Relaxed surfaces of Ti5NbO12 (C2/m)

Miller indices refer to the conventional cell with roughly a = 8.9 Å, b = 6.7 Å, c = 7.3 Å, beta = 113.7°. A slab's termination, or an adsorbate's site, needn't be the most stable one. Unless it was free, the lattice is the bulk crystal's, which may come from another functional.

A (010) slab (3 Nb, 36 O and 15 Ti atoms), relaxed in RPBE:
54
Lattice="7.3146 0 0 -3.6158 8.2122 0 0 0 24.1118" pbc="T T F"
O 4.279 1.397 7.46
O -1.808 4.106 7.482
O -0.58 6.815 7.46
O 1.745 0.85 8.511
O -0.529 1.871 8.527
O 2.987 3.59 8.51
O 0.712 4.622 8.51
O 4.228 6.341 8.527
O 1.954 7.362 8.511
Nb 3.657 0 8.565
Ti 4.899 2.782 8.598
Ti -1.201 5.43 8.598
Ti 1.18 2.764 8.793
Ti 2.519 5.448 8.793
Ti 0 0 8.903
O -1.808 4.106 10.036
O 4.269 1.348 10.055
O -0.57 6.864 10.055
O 1.211 2.726 10.627
O 2.487 5.486 10.627
O 0 0 10.715
O 2.433 0.557 12.056
Ti 4.383 1.335 12.056
Ti 0.705 1.414 12.056
O 6.103 2.2 12.056
O 3.675 3.287 12.056
Ti -1.808 4.106 12.056
Nb 1.849 4.106 12.056
O 0.024 4.925 12.056
O -2.404 6.012 12.056
Ti 2.994 6.798 12.056
Ti -0.685 6.877 12.056
O 1.266 7.655 12.056
O 0 0 13.397
O 1.211 2.726 13.484
O 2.487 5.486 13.484
O 4.269 1.348 14.057
O -1.808 4.106 14.076
O -0.57 6.864 14.057
Ti 0 0 15.209
Ti 1.18 2.764 15.319
Ti 2.519 5.448 15.319
Nb 3.657 0 15.547
Ti 4.899 2.782 15.514
Ti -1.201 5.43 15.514
O 1.745 0.85 15.601
O -0.529 1.871 15.585
O 2.987 3.59 15.602
O 0.712 4.622 15.602
O 4.228 6.341 15.585
O 1.954 7.362 15.601
O -1.808 4.106 16.63
O 4.279 1.397 16.652
O -0.58 6.815 16.652

A (010) slab with H added as an adsorbate (1 H, 3 Nb, 36 O and 15 Ti atoms), relaxed in RPBE with the first 33 atoms held:
55
Lattice="7.3146 0 0 -3.6158 8.2122 0 0 0 24.1118" pbc="T T F"
O 4.278 1.397 6.21
O -1.808 4.106 6.232
O -0.579 6.815 6.21
Nb 3.657 0 7.315
O 1.745 0.85 7.261
O -0.529 1.871 7.277
Ti 4.899 2.782 7.348
O 2.987 3.59 7.26
O 0.712 4.622 7.26
Ti -1.2 5.43 7.348
O 4.228 6.341 7.277
O 1.954 7.362 7.261
Ti 1.18 2.764 7.543
Ti 2.519 5.448 7.543
Ti 0 0 7.653
O 4.269 1.348 8.805
O -1.808 4.106 8.786
O -0.57 6.864 8.805
O 1.211 2.726 9.377
O 2.487 5.486 9.377
O 0 0 9.465
O 2.433 0.557 10.806
Ti 4.383 1.335 10.806
Ti 0.705 1.414 10.806
O 6.103 2.2 10.806
O 3.675 3.287 10.806
Ti -1.808 4.106 10.806
Nb 1.849 4.106 10.806
O 0.024 4.925 10.806
O -2.404 6.012 10.806
Ti 2.994 6.798 10.806
Ti -0.685 6.877 10.806
O 1.266 7.656 10.806
O 0 0 12.155
O 1.216 2.721 12.24
O 2.483 5.491 12.24
O 4.287 1.381 12.924
O -1.808 4.106 12.934
O -0.589 6.831 12.924
Ti 0 0 13.964
Ti 1.181 2.768 14.071
Ti 2.518 5.444 14.071
Ti 4.87 2.694 14.168
Ti -1.171 5.518 14.168
O -0.546 1.874 14.339
O 4.244 6.338 14.339
O 1.757 0.846 14.386
O 2.995 3.579 14.357
O 0.704 4.633 14.357
O 1.942 7.366 14.386
Nb 3.657 0 14.487
O 4.287 1.418 15.519
O -1.808 4.106 15.509
O -0.589 6.794 15.519
H -1.808 4.106 16.474

A (010) slab with OH added as an adsorbate (1 H, 3 Nb, 37 O and 15 Ti atoms), relaxed in RPBE with the first 33 atoms held:
56
Lattice="7.3146 0 0 -3.6158 8.2122 0 0 0 24.1118" pbc="T T F"
O 4.278 1.397 6.21
O -1.808 4.106 6.232
O -0.579 6.815 6.21
Nb 3.657 0 7.315
O 1.745 0.85 7.261
O -0.529 1.871 7.277
Ti 4.899 2.782 7.348
O 2.987 3.59 7.26
O 0.712 4.622 7.26
Ti -1.2 5.43 7.348
O 4.228 6.341 7.277
O 1.954 7.362 7.261
Ti 1.18 2.764 7.543
Ti 2.519 5.448 7.543
Ti 0 0 7.653
O 4.269 1.348 8.805
O -1.808 4.106 8.786
O -0.57 6.864 8.805
O 1.211 2.726 9.377
O 2.487 5.486 9.377
O 0 0 9.465
O 2.433 0.557 10.806
Ti 4.383 1.335 10.806
Ti 0.705 1.414 10.806
O 6.103 2.2 10.806
O 3.675 3.287 10.806
Ti -1.808 4.106 10.806
Nb 1.849 4.106 10.806
O 0.024 4.925 10.806
O -2.404 6.012 10.806
Ti 2.994 6.798 10.806
Ti -0.685 6.877 10.806
O 1.266 7.656 10.806
O 0.013 0.016 12.113
O 1.212 2.722 12.081
O 2.499 5.477 12.197
O 4.258 1.309 12.787
O 5.478 4.103 12.806
O -0.594 6.827 12.796
Ti 0.046 0.071 13.928
Ti 2.495 5.453 14.04
Ti -1.186 5.635 14.239
Nb 3.753 0.145 14.313
O 1.768 0.883 14.33
O -0.526 1.908 14.289
Ti 4.995 2.944 14.266
O 0.749 4.695 14.31
O 4.249 6.398 14.311
O 1.978 7.416 14.328
O 3.028 3.66 14.365
Ti 1.197 2.808 14.656
O 4.309 1.475 15.433
O -1.732 4.179 15.388
O -0.548 6.889 15.395
O 1.111 2.827 16.46
H 0.355 3.184 16.956

A (010) slab (3 Nb, 36 O and 15 Ti atoms), relaxed in RPBE with the first 33 atoms held:
54
Lattice="7.3146 0 0 -3.6158 8.2122 0 0 0 24.1118" pbc="T T F"
O 4.278 1.397 6.21
O -1.808 4.106 6.232
O -0.579 6.815 6.21
Nb 3.657 0 7.315
O 1.745 0.85 7.261
O -0.529 1.871 7.277
Ti 4.899 2.782 7.348
O 2.987 3.59 7.26
O 0.712 4.622 7.26
Ti -1.2 5.43 7.348
O 4.228 6.341 7.277
O 1.954 7.362 7.261
Ti 1.18 2.764 7.543
Ti 2.519 5.448 7.543
Ti 0 0 7.653
O 4.269 1.348 8.805
O -1.808 4.106 8.786
O -0.57 6.864 8.805
O 1.211 2.726 9.377
O 2.487 5.486 9.377
O 0 0 9.465
O 2.433 0.557 10.806
Ti 4.383 1.335 10.806
Ti 0.705 1.414 10.806
O 6.103 2.2 10.806
O 3.675 3.287 10.806
Ti -1.808 4.106 10.806
Nb 1.849 4.106 10.806
O 0.024 4.925 10.806
O -2.404 6.012 10.806
Ti 2.994 6.798 10.806
Ti -0.685 6.877 10.806
O 1.266 7.656 10.806
O 0.002 0.014 12.151
O 1.214 2.733 12.238
O 2.49 5.49 12.236
O 4.247 1.307 12.804
O 5.496 4.09 12.825
O -0.592 6.823 12.817
Ti 0.022 0.047 13.964
Ti 1.192 2.815 14.074
Ti 2.539 5.495 14.072
Nb 3.731 0.173 14.331
O -0.504 1.932 14.35
Ti 4.98 2.973 14.3
Ti -1.114 5.623 14.263
O 4.247 6.406 14.339
O 1.77 0.907 14.358
O 3.011 3.652 14.367
O 0.738 4.682 14.351
O 1.974 7.423 14.358
O -1.766 4.209 15.412
O -0.544 6.903 15.418
O 4.312 1.483 15.459
